Relaxed structures from a DFT study of an O vacancy in amorphous Ga-Zn oxide (Ga:Zn = 1:1)

They can include metastable forms and reference structures, such as a clean host or a free molecule. Learned potentials proposed many of the starting structures, and made any amorphous part.

A periodic cell (Ga36O89Zn36, charge +2), relaxed in r2SCAN:
161
Lattice="12.6413 0 0 0 12.6413 0 0 0 12.6413" pbc="T T T"
Zn 2.772 6.384 0.029
O 7.874 12.217 0.15
Ga 10.388 2.921 0.309
O 5.622 9.91 0.336
O 3.91 2.59 0.621
Zn 8.757 7.674 0.665
O 11.848 3.949 0.825
Ga 4.201 10.987 0.916
Zn 12.249 0.131 1.02
O 8.733 5.629 0.956
Zn 7.417 1.232 1.055
O 10.925 11.145 1.06
O 6.207 4.47 1.168
O 2.437 7.699 1.322
Zn 2.624 1.251 1.44
Ga 11.58 9.412 1.407
O 8.978 2.759 1.528
O 10.691 7.781 1.489
Zn 7.288 10.961 1.531
Zn 6.283 8.381 1.606
O 1.328 12.41 1.641
O 8.127 9.124 1.811
Ga 5.142 3.141 1.865
Ga 7.891 4.378 2.014
O 5.515 11.779 2.109
O 1.479 2.692 2.435
Ga 0.195 3.985 2.449
O 0.51 9.365 2.418
O 6.526 2.053 2.575
O 3.346 10.45 2.613
Ga 1.564 10.915 2.64
O 12.558 5.823 2.784
Ga 10.794 6.454 2.757
Zn 1.118 7.361 2.847
Zn 3.594 8.434 2.842
Ga 10.237 11.637 2.793
O 8.476 12.061 2.765
O 11.29 0.519 2.909
Zn 9.963 1.937 3.015
O 3.595 1.076 3.177
O 5.44 8.08 3.226
O 9.799 4.968 3.259
O 4.355 3.662 3.498
O 10.713 10.018 3.476
Zn 9.065 8.944 3.557
Ga 4.587 12.256 3.61
O 11.693 3.069 3.729
O 7.165 4.707 3.692
Ga 2.712 2.663 3.866
O 2.595 7.336 4.097
Zn 12.526 1.289 4.309
Ga 6.996 1.775 4.326
O 10.025 7.339 4.295
O 0.909 11.313 4.377
Zn 7.633 11.479 4.413
O 8.827 1.686 4.545
Zn 12.32 9.783 4.535
O 1.977 4.244 4.654
Ga 10.666 4.204 4.724
Ga 5.657 4.307 4.694
Zn 8.467 5.743 4.673
O 7.614 9.603 4.675
O 6.157 0.116 4.795
Ga 6.29 8.354 4.827
Ga 2.973 5.797 4.961
O 1.792 1.478 5.157
O 0.053 8.057 5.238
O 3.76 11.682 5.305
O 4.727 5.625 5.54
Ga 1.981 12.261 5.521
O 7.348 6.991 5.579
O 9.181 11.636 5.605
O 6.41 2.894 5.689
Ga 9.644 0.744 5.944
O 11.437 1.029 5.9
O 9.27 4.207 5.941
O 11.64 5.311 5.893
Ga 11.074 7.469 5.871
Zn 0.729 4.472 6.132
O 5.172 8.546 6.269
Zn 5.193 0.006 6.467
O 2.016 6.049 6.603
Zn 4.017 9.987 6.57
Zn 1.402 7.97 6.685
O 10.792 9.288 6.756
Ga 9.221 10.329 6.881
Zn 2.514 2.013 7.05
Zn 7.861 2.968 7.123
Zn 5.283 6.763 7.071
O 2.218 9.743 7.133
O 9.858 6.813 7.196
Ga 8.11 7.402 7.222
O 1.35 12.536 7.271
O 3.566 3.606 7.45
Ga 10.243 5.005 7.396
Zn 12.356 1.171 7.545
O 8.88 1.342 7.492
O 0.776 2.895 7.509
O 7.941 9.166 7.639
O 4.165 0.971 7.784
O 5.218 11.086 7.866
Ga 2.918 5.19 8.004
O 6.907 6.425 8.215
O 0.183 7.642 8.209
Ga 1.591 11.001 8.329
Ga 11.707 9.065 8.394
O 9.413 11.297 8.403
O 8.877 4.225 8.524
O 4.071 6.471 8.561
O 11.42 4.478 8.685
Zn 6.349 9.678 8.68
Zn 4.647 2.724 8.769
O 6.505 3.234 8.859
Ga 9.561 0.356 9.037
Ga 0.418 3.805 9.083
Ga 7.268 4.92 9.147
O 0.037 10.491 9.08
Ga 4.384 12.254 9.078
O 11.172 1.387 9.173
O 1.714 5.053 9.386
Zn 10.242 3.191 9.602
O 2.754 11.614 9.691
Zn 0.942 6.836 9.771
O 10.681 8.783 9.89
O 5.235 8.589 10.04
Zn 9.268 10.132 10.007
Ga 4.02 7.21 10.232
O 8.413 0.938 10.323
O 5.423 0.144 10.449
Zn 7.168 2.375 10.502
O 3.862 2.509 10.53
O 7.363 10.174 10.473
O 0.136 3.117 10.78
O 10.36 11.601 10.761
Zn 12.153 1.213 10.893
O 2.331 7.643 10.907
Zn 12.056 10.742 10.946
O 7.355 4.991 10.966
Zn 7.167 12.139 10.973
O 12.319 6.231 11.215
Ga 11.211 7.698 11.323
O 9.878 3.797 11.424
O 4.292 5.824 11.519
Ga 6.27 9.019 11.489
Ga 2.303 11.823 11.528
O 0.545 12.331 11.51
O 9.508 7.106 11.564
Zn 3.244 3.863 11.68
Ga 4.711 1.425 11.797
Ga 8.967 5.367 11.777
Ga 0.151 4.589 11.963
O 6.412 2.006 12.207
O 12.269 9.074 12.21
Zn 6.047 5.663 12.313
Zn 1.657 8.767 12.449
Zn 9.722 12.291 12.37
O 6.739 7.536 12.525
O 2.724 10.332 12.485
O 3.633 0.044 12.572
O 11.005 1.227 12.586
O 1.837 4.727 12.619

A periodic cell (Ga36O89Zn36, charge +2), relaxed in HSE06:
161
Lattice="12.6413 0 0 0 12.6413 0 0 0 12.6413" pbc="T T T"
Zn 2.768 6.366 -0.001
O 7.879 12.24 0.164
Ga 10.383 2.924 0.303
O 5.621 9.916 0.337
O 3.914 2.582 0.621
Zn 8.76 7.674 0.67
O 11.848 3.939 0.815
Ga 4.196 10.977 0.92
Zn 12.248 0.132 1.036
Zn 7.415 1.27 1.033
O 8.72 5.629 0.952
O 10.942 11.133 1.086
O 6.203 4.461 1.158
O 2.435 7.68 1.295
Zn 2.626 1.247 1.447
Ga 11.598 9.403 1.389
O 8.979 2.768 1.527
O 10.692 7.793 1.514
Zn 7.294 10.982 1.54
Zn 6.294 8.403 1.61
O 1.334 12.399 1.635
O 8.132 9.135 1.8
Ga 5.136 3.144 1.862
Ga 7.88 4.385 2.003
O 5.499 11.76 2.129
O 1.471 2.703 2.441
Ga 0.172 3.975 2.442
O 0.503 9.362 2.425
O 6.515 2.051 2.573
O 3.333 10.406 2.581
Ga 1.574 10.906 2.63
O 12.548 5.811 2.778
Ga 10.801 6.475 2.783
Zn 1.135 7.324 2.791
Zn 3.592 8.409 2.836
Ga 10.251 11.629 2.807
O 8.494 12.051 2.78
O 11.289 0.518 2.912
Zn 9.955 1.929 3.014
O 3.591 1.086 3.185
O 5.436 8.043 3.21
O 9.8 4.993 3.267
O 4.349 3.663 3.489
O 10.708 10.034 3.527
Zn 9.06 8.964 3.556
Ga 4.612 12.295 3.623
O 11.673 3.069 3.724
O 7.158 4.709 3.678
Ga 2.703 2.669 3.862
O 2.579 7.305 4.07
Zn 12.513 1.296 4.322
Ga 6.996 1.787 4.319
O 10.026 7.358 4.306
O 0.939 11.304 4.367
Zn 7.635 11.481 4.424
O 8.821 1.682 4.542
Zn 12.351 9.774 4.507
O 7.573 9.605 4.631
O 1.988 4.236 4.671
Ga 10.664 4.217 4.719
Ga 5.649 4.312 4.676
Zn 8.455 5.736 4.675
O 6.16 0.134 4.8
Ga 6.274 8.345 4.809
Ga 2.968 5.793 4.964
O 1.79 1.474 5.154
O 0.035 8.075 5.285
O 3.771 11.69 5.295
O 4.72 5.618 5.533
Ga 1.991 12.262 5.512
O 7.351 7.003 5.568
O 6.413 2.911 5.669
O 9.145 11.637 5.65
Ga 9.632 0.742 5.938
O 11.423 1.008 5.905
O 9.266 4.217 5.933
O 11.638 5.282 5.899
Ga 11.044 7.525 5.884
Zn 0.73 4.471 6.135
O 5.155 8.534 6.243
Zn 5.197 12.634 6.475
O 2.021 6.047 6.606
Zn 4.023 9.984 6.576
Zn 1.393 7.967 6.709
O 10.774 9.295 6.804
Ga 9.222 10.344 6.927
Zn 2.513 2.013 7.051
Zn 7.864 2.992 7.106
Zn 5.28 6.762 7.062
O 2.231 9.737 7.15
O 9.849 6.816 7.183
Ga 8.103 7.412 7.211
O 1.353 12.521 7.258
Ga 10.251 5.013 7.383
Zn 12.354 1.161 7.542
O 8.86 1.351 7.473
O 0.773 2.88 7.518
O 3.559 3.603 7.459
O 7.931 9.173 7.63
O 4.171 0.969 7.785
O 5.219 11.086 7.873
Ga 2.919 5.188 8.002
O 6.911 6.42 8.195
O 0.192 7.652 8.239
Ga 1.597 10.999 8.327
Ga 11.715 9.064 8.419
O 9.405 11.315 8.44
O 8.884 4.234 8.512
O 4.073 6.463 8.558
O 11.425 4.484 8.672
Zn 6.358 9.689 8.703
Zn 4.651 2.723 8.766
O 6.507 3.252 8.857
Ga 9.53 0.391 9.006
Ga 0.414 3.799 9.077
Ga 7.281 4.929 9.141
O 0.048 10.491 9.085
Ga 4.385 12.258 9.079
O 11.152 1.385 9.169
O 1.711 5.04 9.372
Zn 10.254 3.218 9.604
O 2.756 11.623 9.685
Zn 0.952 6.817 9.781
O 10.684 8.775 9.903
Zn 9.28 10.139 10.04
O 5.243 8.579 10.051
Ga 4.036 7.199 10.226
O 8.402 0.929 10.313
O 5.424 0.137 10.448
Zn 7.153 2.359 10.478
O 3.865 2.496 10.527
O 7.364 10.169 10.489
O 0.112 3.116 10.768
O 10.37 11.565 10.814
Zn 12.134 1.204 10.892
O 2.35 7.628 10.902
O 7.369 5.029 10.951
Zn 12.076 10.746 10.952
Zn 7.168 12.136 10.986
O 12.323 6.224 11.221
Ga 11.224 7.693 11.324
O 9.868 3.802 11.429
O 4.305 5.816 11.511
Ga 6.268 9.019 11.498
Ga 2.312 11.832 11.522
O 0.56 12.341 11.502
O 9.53 7.104 11.584
Zn 3.265 3.854 11.684
Ga 4.707 1.416 11.792
Ga 8.97 5.376 11.779
Ga 0.152 4.577 11.956
O 6.402 2.01 12.186
O 12.284 9.06 12.212
Zn 6.06 5.673 12.309
Zn 1.685 8.766 12.431
Zn 9.732 12.281 12.399
O 6.741 7.544 12.529
O 2.732 10.337 12.463
O 3.638 0.04 12.572
O 11.004 1.23 12.597
O 1.836 4.711 12.598

A periodic cell (Ga36O89Zn36, charge +2), relaxed in r2SCAN:
161
Lattice="12.6413 0 0 0 12.6413 0 0 0 12.6413" pbc="T T T"
Zn 2.716 6.356 0.056
O 7.912 12.208 0.123
Ga 10.364 2.928 0.247
O 5.619 9.903 0.319
O 3.905 2.62 0.586
Zn 8.773 7.7 0.606
O 11.432 4.417 0.667
Ga 4.189 10.985 0.902
O 8.884 5.606 0.953
Zn 12.28 0.204 1.062
Zn 7.516 1.209 1.082
O 10.956 11.141 1.118
O 6.301 4.489 1.152
Zn 2.639 1.24 1.426
O 2.387 7.62 1.389
O 10.697 7.668 1.414
Ga 11.534 9.354 1.45
O 9.02 2.755 1.549
Zn 7.28 10.982 1.519
Zn 6.272 8.414 1.605
O 1.341 12.396 1.631
O 8.134 9.165 1.714
Ga 5.21 3.132 1.773
Ga 10.824 5.842 1.911
Ga 7.964 4.365 2.046
O 5.517 11.762 2.088
O 0.53 9.368 2.3
O 6.574 2.073 2.536
O 1.406 2.564 2.567
O 3.329 10.456 2.624
O 12.584 5.81 2.683
Ga 1.526 10.907 2.651
O 8.486 12.101 2.743
Zn 3.506 8.396 2.831
Ga 10.257 11.696 2.823
O 11.32 0.581 2.96
Zn 10.106 2.102 3.038
Ga 0.591 4.14 3.114
Zn 0.865 7.512 3.111
O 3.601 1.007 3.164
O 9.801 4.936 3.216
O 5.361 7.997 3.168
O 4.402 3.613 3.425
Zn 9.002 8.99 3.477
O 10.703 10.042 3.479
Ga 4.59 12.189 3.601
O 7.184 4.812 3.676
Ga 2.813 2.586 3.875
O 11.749 3.184 3.94
Ga 7.023 1.771 4.272
O 2.486 7.471 4.278
Zn 12.599 1.372 4.357
O 1.982 4.332 4.379
O 9.684 7.46 4.377
O 0.898 11.341 4.388
Zn 7.638 11.497 4.395
O 8.869 1.779 4.491
Zn 8.426 5.995 4.518
O 7.446 9.641 4.491
Ga 5.651 4.352 4.609
O 6.178 0.134 4.767
Ga 10.638 4.386 4.777
Ga 6.193 8.361 4.776
Zn 12.109 10.06 4.838
Ga 2.925 5.806 4.941
O 12.629 8.194 5.059
O 1.91 1.528 5.278
O 3.801 11.686 5.314
O 4.679 5.622 5.486
Ga 2.021 12.271 5.519
O 6.372 2.915 5.574
O 7.192 7.003 5.641
Ga 10.978 7.531 5.635
O 9.218 11.681 5.554
O 11.564 5.686 5.706
Ga 9.702 0.808 5.84
O 11.506 0.969 5.945
O 9.269 4.321 6.074
Zn 1.597 8.11 6.24
O 5.091 8.525 6.22
Zn 5.258 0.042 6.455
O 2.106 6.111 6.618
Zn 4.098 10.048 6.586
O 10.932 9.492 6.674
Zn 7.796 3.076 6.939
Ga 9.312 10.461 6.911
Zn 5.359 6.761 7.038
Zn 0.28 5.732 7.092
O 2.318 9.653 7.128
Zn 2.604 2.005 7.195
O 9.918 7.021 7.228
Ga 8.14 7.52 7.16
O 1.309 12.311 7.21
O 8.769 1.44 7.285
O 3.68 3.606 7.424
Ga 10.215 5.187 7.462
O 7.99 9.3 7.541
Zn 12.414 1.032 7.607
O 4.306 0.999 7.813
O 5.29 11.106 7.864
Ga 3.032 5.171 7.981
O 11.816 4.423 8.074
O 0.224 7.518 8.051
O 7.007 6.557 8.251
Ga 11.746 8.96 8.311
Ga 1.65 10.882 8.323
O 1.105 2.159 8.364
O 9.433 11.47 8.418
O 4.187 6.424 8.591
Zn 4.903 2.787 8.711
O 6.768 3.379 8.667
Zn 6.434 9.725 8.702
Ga 9.331 0.606 8.838
O 9.252 4.665 8.946
O 11.008 1.441 9.131
Ga 7.422 5.044 9.129
O 0.161 10.258 9.126
Ga 4.422 12.254 9.077
Ga 0.532 3.649 9.151
O 1.702 5.057 9.258
Zn 10.485 3.316 9.708
Zn 1.045 6.9 9.745
O 2.798 11.571 9.658
O 10.649 8.797 9.788
O 5.294 8.603 10.038
Zn 9.365 10.285 9.991
O 8.271 1.005 10.226
Ga 4.063 7.234 10.239
O 5.383 0.053 10.524
O 4.087 2.613 10.476
O 7.446 10.197 10.473
O 12.269 3.393 10.74
Zn 11.761 0.726 10.766
Zn 7.489 2.688 10.802
O 2.369 7.68 10.908
O 10.551 11.608 10.861
O 7.264 4.953 10.97
Zn 12.204 10.603 10.974
Zn 7.177 12.199 10.957
O 12.31 6.344 11.06
Ga 11.161 7.745 11.252
O 9.443 3.553 11.421
O 9.486 7.053 11.49
Ga 6.327 9.045 11.483
Ga 2.333 11.817 11.492
O 0.569 12.28 11.469
Zn 3.313 3.896 11.621
O 4.272 5.852 11.56
Ga 8.921 5.332 11.724
Ga 4.77 1.432 11.761
Ga 0.046 4.754 11.944
O 12.235 9.035 12.216
O 6.448 2.007 12.275
Zn 6.018 5.708 12.342
O 1.781 4.699 12.438
O 6.783 7.54 12.521
O 2.733 10.321 12.471
Zn 9.764 12.134 12.48
O 3.622 0.074 12.562
O 11.029 1.242 12.616
Zn 1.649 8.76 12.574

A periodic cell (Ga36O89Zn36, charge +2), relaxed in HSE06:
161
Lattice="12.6413 0 0 0 12.6413 0 0 0 12.6413" pbc="T T T"
Zn 2.701 6.349 0.007
O 7.925 12.233 0.143
Ga 10.343 2.94 0.245
O 5.639 9.909 0.324
O 3.929 2.627 0.594
Zn 8.778 7.694 0.597
O 11.423 4.412 0.656
Ga 4.213 10.989 0.889
O 8.888 5.608 0.951
Zn 12.274 0.235 1.103
Zn 7.501 1.245 1.066
O 10.976 11.162 1.12
O 6.307 4.493 1.159
O 2.359 7.639 1.324
Zn 2.658 1.251 1.418
O 10.739 7.663 1.365
Ga 11.544 9.371 1.455
Zn 7.302 10.992 1.53
O 9.022 2.776 1.566
Zn 6.301 8.425 1.607
O 1.363 12.394 1.551
O 8.157 9.159 1.705
Ga 5.215 3.148 1.79
Ga 10.83 5.84 1.889
Ga 7.967 4.389 2.054
O 5.521 11.764 2.097
O 0.497 9.395 2.416
O 6.564 2.069 2.546
O 1.415 2.566 2.552
O 12.592 5.778 2.645
O 3.347 10.399 2.55
Ga 1.594 10.93 2.581
Zn 3.532 8.382 2.811
Ga 10.263 11.693 2.82
O 8.5 12.08 2.768
Zn 0.983 7.422 2.894
O 11.319 0.581 2.97
Zn 10.102 2.107 3.06
Ga 0.594 4.121 3.111
O 5.374 7.947 3.14
O 3.596 1.01 3.168
O 9.816 4.976 3.214
O 4.406 3.609 3.435
O 10.691 10.023 3.43
Zn 8.985 8.983 3.496
Ga 4.656 12.257 3.614
O 7.188 4.822 3.68
Ga 2.808 2.592 3.87
O 11.748 3.2 3.948
O 2.473 7.421 4.171
Ga 7.037 1.797 4.28
O 0.973 11.387 4.305
Zn 12.582 1.377 4.393
O 1.977 4.325 4.37
O 9.667 7.487 4.447
O 7.389 9.645 4.434
Zn 7.65 11.494 4.423
O 8.87 1.746 4.5
Zn 12.322 9.924 4.485
Ga 5.65 4.366 4.612
Zn 8.433 5.987 4.567
O 6.196 0.16 4.779
Ga 10.661 4.436 4.766
Ga 6.174 8.345 4.755
Ga 2.897 5.818 4.928
O 12.617 8.202 5.199
O 1.914 1.532 5.268
O 3.828 11.694 5.291
O 4.644 5.606 5.485
Ga 2.05 12.279 5.492
O 6.392 2.941 5.575
O 7.164 7.005 5.645
O 9.194 11.657 5.609
Ga 10.933 7.612 5.736
O 11.522 5.722 5.756
Ga 9.689 0.782 5.859
O 11.486 0.967 5.957
O 9.265 4.318 6.03
O 5.041 8.509 6.165
Zn 1.523 8.114 6.391
Zn 5.265 0.026 6.467
O 2.076 6.121 6.605
Zn 4.1 10.046 6.581
O 10.824 9.391 6.804
Zn 7.8 3.063 6.966
Zn 5.326 6.767 7.014
Ga 9.286 10.432 6.96
Zn 0.249 5.738 7.117
Zn 2.596 2.004 7.191
Ga 8.094 7.51 7.178
O 2.342 9.655 7.173
O 1.329 12.306 7.179
O 8.766 1.424 7.301
O 9.846 6.979 7.279
O 3.658 3.61 7.436
Ga 10.189 5.163 7.438
O 7.924 9.29 7.538
Zn 12.413 1.007 7.607
O 4.304 1 7.808
O 5.282 11.11 7.869
Ga 3.009 5.181 7.959
O 11.784 4.413 8.093
O 0.207 7.52 8.105
O 6.958 6.528 8.244
O 1.092 2.155 8.348
Ga 1.651 10.901 8.323
Ga 11.727 8.962 8.377
O 9.393 11.453 8.454
O 4.149 6.439 8.572
Zn 4.873 2.785 8.717
O 6.745 3.36 8.705
Zn 6.427 9.745 8.733
Ga 9.337 0.59 8.851
O 9.202 4.586 8.885
O 11.008 1.425 9.132
Ga 0.516 3.635 9.139
Ga 7.404 5.035 9.128
O 0.164 10.276 9.122
Ga 4.42 12.266 9.075
O 1.671 5.051 9.223
Zn 10.482 3.311 9.693
O 2.798 11.597 9.651
Zn 1.037 6.87 9.769
O 10.689 8.826 9.894
Zn 9.369 10.288 10.037
O 5.3 8.597 10.055
O 8.286 0.997 10.236
Ga 4.081 7.223 10.224
O 5.391 0.058 10.512
O 4.066 2.597 10.483
O 7.445 10.197 10.499
Zn 7.47 2.679 10.747
O 12.271 3.391 10.734
Zn 11.768 0.746 10.783
O 2.389 7.665 10.89
O 10.551 11.629 10.877
O 7.272 4.979 10.964
Zn 12.201 10.623 10.973
Zn 7.181 12.208 10.976
O 12.339 6.357 11.126
Ga 11.185 7.746 11.337
O 9.447 3.566 11.411
O 0.586 12.295 11.431
O 9.509 7.037 11.494
Ga 6.331 9.041 11.494
Ga 2.342 11.848 11.487
Zn 3.326 3.88 11.647
O 4.282 5.851 11.55
Ga 8.919 5.332 11.726
Ga 4.779 1.431 11.752
Ga 0.046 4.733 11.949
O 6.452 2.018 12.247
Zn 6.025 5.71 12.341
O 12.277 9.064 12.251
O 1.78 4.684 12.436
O 2.762 10.344 12.434
O 6.789 7.541 12.52
Zn 1.694 8.782 12.472
Zn 9.778 12.169 12.493
O 3.646 0.082 12.555
O 11.033 1.268 12.633

A periodic cell (Ga36O89Zn36, charge +2), relaxed in r2SCAN:
161
Lattice="12.6413 0 0 0 12.6413 0 0 0 12.6413" pbc="T T T"
O 10.977 1.135 0.027
O 7.866 12.279 0.183
Ga 10.405 2.843 0.339
O 5.579 9.953 0.346
Zn 8.735 7.857 0.525
O 3.918 2.684 0.579
O 11.813 3.953 0.801
Ga 4.14 11.018 0.935
Zn 12.334 0.14 1.036
Zn 7.406 1.342 1.006
O 6.339 4.525 1.145
O 8.922 5.715 1.062
O 10.985 11.069 1.176
O 2.419 7.651 1.279
Ga 11.654 9.33 1.29
O 10.606 7.833 1.36
Zn 2.635 1.315 1.464
O 8.948 2.712 1.512
Zn 6.274 8.48 1.614
Zn 7.246 11.074 1.58
O 8.117 9.276 1.729
Ga 5.15 3.255 1.814
O 1.357 12.423 1.773
Ga 7.983 4.393 2.091
O 5.471 11.824 2.129
O 0.517 9.319 2.311
O 1.484 2.79 2.437
Ga 10.538 6.276 2.409
Ga 0.119 4.011 2.476
O 6.494 2.121 2.562
O 12.386 5.864 2.62
O 3.296 10.404 2.587
Ga 1.503 10.856 2.708
Zn 0.996 7.385 2.823
Zn 3.549 8.396 2.798
O 8.65 12.218 2.788
Zn 9.691 1.522 2.866
Ga 10.381 11.547 2.922
O 11.331 0.495 2.996
O 3.598 1.176 3.22
O 9.642 4.788 3.227
O 5.41 8.056 3.198
O 4.287 3.794 3.423
Zn 9.036 8.972 3.474
Ga 4.595 12.357 3.638
O 7.098 4.804 3.701
O 11.733 3.093 3.781
O 10.669 10.008 3.771
Ga 2.667 2.738 3.902
O 9.867 7.246 4.005
O 2.506 7.315 4.033
Ga 6.951 1.878 4.311
Zn 12.503 1.375 4.377
O 0.887 11.241 4.447
Zn 7.681 11.563 4.396
O 8.823 1.928 4.542
O 7.532 9.699 4.483
Ga 5.568 4.412 4.638
Zn 8.414 5.827 4.648
Ga 10.448 4.002 4.682
O 6.194 0.19 4.777
O 1.94 4.285 4.767
Ga 6.262 8.431 4.782
Ga 2.952 5.851 4.975
Zn 12.111 10.01 5.09
O 1.786 1.518 5.231
O 0.003 8.133 5.238
O 3.786 11.728 5.303
Ga 11.107 7.224 5.412
O 11.503 5.388 5.479
O 4.716 5.737 5.543
Ga 1.984 12.282 5.493
O 6.278 2.976 5.625
O 7.379 7.126 5.575
O 9.145 11.814 5.653
Ga 9.636 0.922 5.915
O 11.423 1.175 6.009
O 9.214 4.309 6.085
Zn 0.586 4.741 6.116
O 5.236 8.611 6.282
Zn 5.261 0.011 6.47
O 2.027 6.121 6.632
Zn 4.046 10.013 6.6
Zn 1.349 7.991 6.708
O 11.001 9.792 6.828
Zn 7.728 3.162 6.966
O 10.036 6.985 6.987
Ga 9.337 10.589 6.995
Zn 5.434 6.826 7.081
Ga 8.28 7.576 7.138
Zn 2.638 2.021 7.158
O 2.304 9.629 7.224
O 1.277 12.314 7.187
O 8.692 1.54 7.349
Ga 10.447 5.142 7.337
O 3.669 3.661 7.407
Zn 12.429 1.062 7.624
O 8.075 9.327 7.589
O 12.083 4.318 7.727
O 4.342 1.051 7.803
O 5.26 11.129 7.876
Ga 3.002 5.232 7.974
O 7.15 6.567 8.194
O 0.158 7.619 8.244
Ga 1.649 10.934 8.345
O 1.173 2.137 8.361
Ga 11.744 9.088 8.381
O 4.206 6.465 8.549
O 9.243 11.566 8.527
Zn 4.902 2.873 8.684
O 6.802 3.494 8.727
Zn 6.458 9.767 8.681
Ga 9.27 0.702 8.888
O 9.469 4.707 8.878
Ga 0.604 3.685 9.059
Ga 7.642 5.115 9.137
Ga 4.425 12.315 9.086
O 10.993 1.438 9.157
O 0.149 10.41 9.191
O 1.82 5.023 9.379
O 2.776 11.687 9.664
Zn 10.514 3.311 9.781
Zn 1.002 6.808 9.755
O 10.609 8.845 9.819
O 5.304 8.628 10.02
Zn 9.32 10.312 10.044
Ga 4.088 7.245 10.203
O 8.282 1.13 10.321
O 4.091 2.637 10.439
O 7.4 10.268 10.504
O 5.365 0.082 10.556
O 12.323 3.406 10.628
Zn 7.361 2.788 10.713
Zn 11.689 0.685 10.792
O 2.387 7.645 10.862
O 7.409 4.978 10.977
Zn 12.202 10.638 11.018
O 10.515 11.58 10.96
Zn 7.176 12.279 10.987
O 12.268 6.272 11.126
Ga 11.169 7.725 11.206
O 9.663 3.686 11.536
Zn 3.314 3.939 11.543
O 4.341 5.866 11.515
O 9.474 7.101 11.482
Ga 6.273 9.119 11.491
Ga 2.319 11.895 11.492
O 0.539 12.328 11.582
Ga 4.725 1.484 11.771
Ga 0.084 4.658 11.933
Ga 9.014 5.38 11.857
O 12.314 9.004 12.139
O 6.403 2.095 12.209
Zn 6.079 5.737 12.317
O 1.817 4.707 12.435
Zn 1.748 8.771 12.424
O 2.736 10.38 12.423
O 6.774 7.608 12.52
O 3.577 0.145 12.597
Zn 2.759 6.352 12.63
Zn 9.725 12.103 12.59
